Relaxed structures from a DFT study of PO adsorbed on Ir(211)

They can include metastable forms and reference structures, such as a clean host or a free molecule. Learned potentials proposed many of the starting structures, and made any amorphous part.

A slab (Ir72OP), relaxed in rev-vdW-DF2 with the first 36 atoms held:
74
Lattice="10.5678 0 0 -2.1136 10.3543 0 0 0 25" pbc="T T F"
Ir 9.511 0.863 6
Ir 7.397 2.589 6
Ir 5.284 4.314 6
Ir 3.17 6.04 6
Ir 1.057 7.766 6
Ir -1.057 9.492 6
Ir 3.523 0 6.788
Ir 1.409 1.726 6.788
Ir -0.705 3.451 6.788
Ir 7.75 5.177 6.788
Ir 5.636 6.903 6.788
Ir 3.523 8.629 6.788
Ir 5.988 0.863 7.575
Ir 3.875 2.589 7.575
Ir 1.761 4.314 7.575
Ir -0.352 6.04 7.575
Ir 8.102 7.766 7.575
Ir 5.988 9.492 7.575
Ir 0 0 8.363
Ir 8.454 1.726 8.363
Ir 6.341 3.451 8.363
Ir 4.227 5.177 8.363
Ir 2.114 6.903 8.363
Ir 0 8.629 8.363
Ir 2.466 0.863 9.151
Ir 0.352 2.589 9.151
Ir 8.806 4.314 9.151
Ir 6.693 6.04 9.151
Ir 4.579 7.766 9.151
Ir 2.466 9.492 9.151
Ir 7.045 0 9.938
Ir 4.932 1.726 9.938
Ir 2.818 3.451 9.938
Ir 0.705 5.177 9.938
Ir -1.409 6.903 9.938
Ir 7.045 8.629 9.938
Ir 9.5 0.842 10.709
Ir 7.383 2.571 10.714
Ir 5.266 4.299 10.709
Ir 3.153 6.023 10.717
Ir 1.036 7.741 10.719
Ir -1.07 9.471 10.717
Ir 1.393 1.7 11.45
Ir 9.835 3.417 11.464
Ir 7.722 5.142 11.464
Ir 5.614 6.882 11.45
Ir 3.498 8.601 11.461
Ir 1.387 10.325 11.461
Ir 5.984 0.857 12.239
Ir 3.883 2.591 12.254
Ir 1.769 4.316 12.253
Ir -0.351 6.041 12.26
Ir 8.102 7.774 12.253
Ir 5.989 9.499 12.254
Ir 10.56 0.004 13.135
Ir 4.233 5.17 13.135
Ir 2.118 6.904 13.141
Ir 0 8.633 13.141
Ir 8.479 1.742 13.186
Ir 6.352 3.479 13.186
Ir 2.431 0.838 13.777
Ir 0.373 2.579 13.782
Ir 8.843 4.359 13.805
Ir 6.68 6.058 13.782
Ir 4.562 7.727 13.777
Ir 2.447 9.468 13.784
Ir 4.855 1.657 14.521
Ir 2.771 3.379 14.498
Ir 0.683 5.116 14.503
Ir 9.104 6.869 14.503
Ir 6.983 8.568 14.498
Ir 4.88 10.265 14.52
P 7.081 2.201 15.119
O 7.63 2.873 16.339

A slab (Ir72OP), relaxed in rev-vdW-DF2 with the first 36 atoms held:
74
Lattice="10.5678 0 0 -2.1136 10.3543 0 0 0 25" pbc="T T F"
Ir 9.511 0.863 6
Ir 7.397 2.589 6
Ir 5.284 4.314 6
Ir 3.17 6.04 6
Ir 1.057 7.766 6
Ir -1.057 9.492 6
Ir 3.523 0 6.788
Ir 1.409 1.726 6.788
Ir -0.705 3.451 6.788
Ir 7.75 5.177 6.788
Ir 5.636 6.903 6.788
Ir 3.523 8.629 6.788
Ir 5.988 0.863 7.575
Ir 3.875 2.589 7.575
Ir 1.761 4.314 7.575
Ir -0.352 6.04 7.575
Ir 8.102 7.766 7.575
Ir 5.988 9.492 7.575
Ir 0 0 8.363
Ir 8.454 1.726 8.363
Ir 6.341 3.451 8.363
Ir 4.227 5.177 8.363
Ir 2.114 6.903 8.363
Ir 0 8.629 8.363
Ir 2.466 0.863 9.151
Ir 0.352 2.589 9.151
Ir 8.806 4.314 9.151
Ir 6.693 6.04 9.151
Ir 4.579 7.766 9.151
Ir 2.466 9.492 9.151
Ir 7.045 0 9.938
Ir 4.932 1.726 9.938
Ir 2.818 3.451 9.938
Ir 0.705 5.177 9.938
Ir -1.409 6.903 9.938
Ir 7.045 8.629 9.938
Ir 9.498 0.843 10.717
Ir 7.386 2.568 10.709
Ir 5.27 4.297 10.714
Ir 3.152 6.025 10.709
Ir 1.04 7.748 10.717
Ir -1.077 9.467 10.719
Ir 1.387 1.696 11.461
Ir 9.848 3.426 11.45
Ir 7.721 5.143 11.464
Ir 5.608 6.868 11.464
Ir 3.501 8.608 11.45
Ir 1.385 10.327 11.461
Ir 3.87 2.583 12.239
Ir 5.989 0.871 12.254
Ir 1.769 4.317 12.254
Ir -0.344 6.042 12.253
Ir 8.103 7.767 12.26
Ir 5.989 9.5 12.253
Ir 0 0.005 13.141
Ir 8.446 1.73 13.135
Ir 2.119 6.896 13.135
Ir 0.005 8.63 13.141
Ir 6.366 3.468 13.186
Ir 4.239 5.205 13.187
Ir 2.447 0.84 13.783
Ir 0.318 2.564 13.777
Ir 8.827 4.305 13.782
Ir 6.73 6.084 13.806
Ir 4.566 7.784 13.782
Ir 2.449 9.453 13.777
Ir 4.88 1.637 14.521
Ir 2.741 3.383 14.521
Ir 0.658 5.105 14.499
Ir 9.137 6.842 14.503
Ir 6.99 8.595 14.503
Ir 4.87 10.294 14.499
P 4.968 3.929 15.119
O 5.518 4.601 16.337

A slab (Ir72OP), relaxed in rev-vdW-DF2 with the first 36 atoms held:
74
Lattice="10.5678 0 0 -2.1136 10.3543 0 0 0 25" pbc="T T F"
Ir 9.511 0.863 6
Ir 7.397 2.589 6
Ir 5.284 4.314 6
Ir 3.17 6.04 6
Ir 1.057 7.766 6
Ir -1.057 9.492 6
Ir 3.523 0 6.788
Ir 1.409 1.726 6.788
Ir -0.705 3.451 6.788
Ir 7.75 5.177 6.788
Ir 5.636 6.903 6.788
Ir 3.523 8.629 6.788
Ir 5.988 0.863 7.575
Ir 3.875 2.589 7.575
Ir 1.761 4.314 7.575
Ir -0.352 6.04 7.575
Ir 8.102 7.766 7.575
Ir 5.988 9.492 7.575
Ir 0 0 8.363
Ir 8.454 1.726 8.363
Ir 6.341 3.451 8.363
Ir 4.227 5.177 8.363
Ir 2.114 6.903 8.363
Ir 0 8.629 8.363
Ir 2.466 0.863 9.151
Ir 0.352 2.589 9.151
Ir 8.806 4.314 9.151
Ir 6.693 6.04 9.151
Ir 4.579 7.766 9.151
Ir 2.466 9.492 9.151
Ir 7.045 0 9.938
Ir 4.932 1.726 9.938
Ir 2.818 3.451 9.938
Ir 0.705 5.177 9.938
Ir -1.409 6.903 9.938
Ir 7.045 8.629 9.938
Ir 9.498 0.848 10.72
Ir 7.381 2.569 10.72
Ir 5.267 4.299 10.718
Ir 3.157 6.024 10.72
Ir 1.045 7.746 10.718
Ir -1.073 9.472 10.72
Ir 1.391 1.71 11.468
Ir 9.852 3.43 11.468
Ir 7.73 5.149 11.453
Ir 5.617 6.88 11.454
Ir 3.505 8.605 11.454
Ir 1.385 10.329 11.453
Ir 3.864 2.591 12.247
Ir -0.347 6.03 12.247
Ir 5.992 0.867 12.255
Ir 1.766 4.321 12.272
Ir 8.105 7.77 12.255
Ir 5.992 9.496 12.256
Ir 6.333 3.449 13.139
Ir 4.221 5.182 13.14
Ir 2.12 6.898 13.14
Ir -0.001 8.62 13.139
Ir 8.451 1.727 13.15
Ir -2.112 10.351 13.15
Ir 2.475 0.81 13.766
Ir 0.299 2.523 13.839
Ir 8.753 4.313 13.766
Ir 6.68 6.03 13.778
Ir 4.573 7.758 13.781
Ir 2.458 9.477 13.778
Ir 4.883 1.652 14.499
Ir 9.096 6.841 14.499
Ir 6.988 8.555 14.499
Ir 4.871 10.284 14.499
Ir 2.861 3.37 14.566
Ir 0.616 5.204 14.566
P 1.004 3.387 15.894
O 0.678 2.991 17.288

A slab (Ir72OP), relaxed in rev-vdW-DF2 with the first 36 atoms held:
74
Lattice="10.5678 0 0 -2.1136 10.3543 0 0 0 25" pbc="T T F"
Ir 9.511 0.863 6
Ir 7.397 2.589 6
Ir 5.284 4.314 6
Ir 3.17 6.04 6
Ir 1.057 7.766 6
Ir -1.057 9.492 6
Ir 3.523 0 6.788
Ir 1.409 1.726 6.788
Ir -0.705 3.451 6.788
Ir 7.75 5.177 6.788
Ir 5.636 6.903 6.788
Ir 3.523 8.629 6.788
Ir 5.988 0.863 7.575
Ir 3.875 2.589 7.575
Ir 1.761 4.314 7.575
Ir -0.352 6.04 7.575
Ir 8.102 7.766 7.575
Ir 5.988 9.492 7.575
Ir 0 0 8.363
Ir 8.454 1.726 8.363
Ir 6.341 3.451 8.363
Ir 4.227 5.177 8.363
Ir 2.114 6.903 8.363
Ir 0 8.629 8.363
Ir 2.466 0.863 9.151
Ir 0.352 2.589 9.151
Ir 8.806 4.314 9.151
Ir 6.693 6.04 9.151
Ir 4.579 7.766 9.151
Ir 2.466 9.492 9.151
Ir 7.045 0 9.938
Ir 4.932 1.726 9.938
Ir 2.818 3.451 9.938
Ir 0.705 5.177 9.938
Ir -1.409 6.903 9.938
Ir 7.045 8.629 9.938
Ir 9.494 0.846 10.717
Ir 7.377 2.564 10.719
Ir 5.27 4.294 10.717
Ir 3.159 6.019 10.709
Ir 1.042 7.748 10.714
Ir -1.075 9.477 10.709
Ir 1.387 1.705 11.45
Ir 9.839 3.424 11.461
Ir 7.727 5.147 11.461
Ir 5.621 6.877 11.45
Ir 3.494 8.595 11.464
Ir 1.382 10.32 11.464
Ir -0.356 6.035 12.24
Ir 5.989 0.864 12.26
Ir 3.875 2.597 12.253
Ir 1.762 4.323 12.254
Ir 8.11 7.768 12.254
Ir 5.996 9.493 12.253
Ir 8.459 1.727 13.141
Ir 6.341 3.456 13.141
Ir 4.219 5.181 13.136
Ir -2.108 10.348 13.135
Ir 2.139 6.92 13.185
Ir 0.012 8.656 13.187
Ir 2.453 0.882 13.782
Ir 0.335 2.55 13.776
Ir 8.789 4.292 13.784
Ir 6.659 6.016 13.777
Ir 4.6 7.756 13.782
Ir 2.502 9.536 13.807
Ir 4.877 1.692 14.503
Ir 2.756 3.391 14.499
Ir 0.653 5.089 14.521
Ir 9.081 6.834 14.52
Ir 6.998 8.556 14.498
Ir 4.91 10.294 14.503
P 0.742 7.38 15.117
O 1.293 8.053 16.336
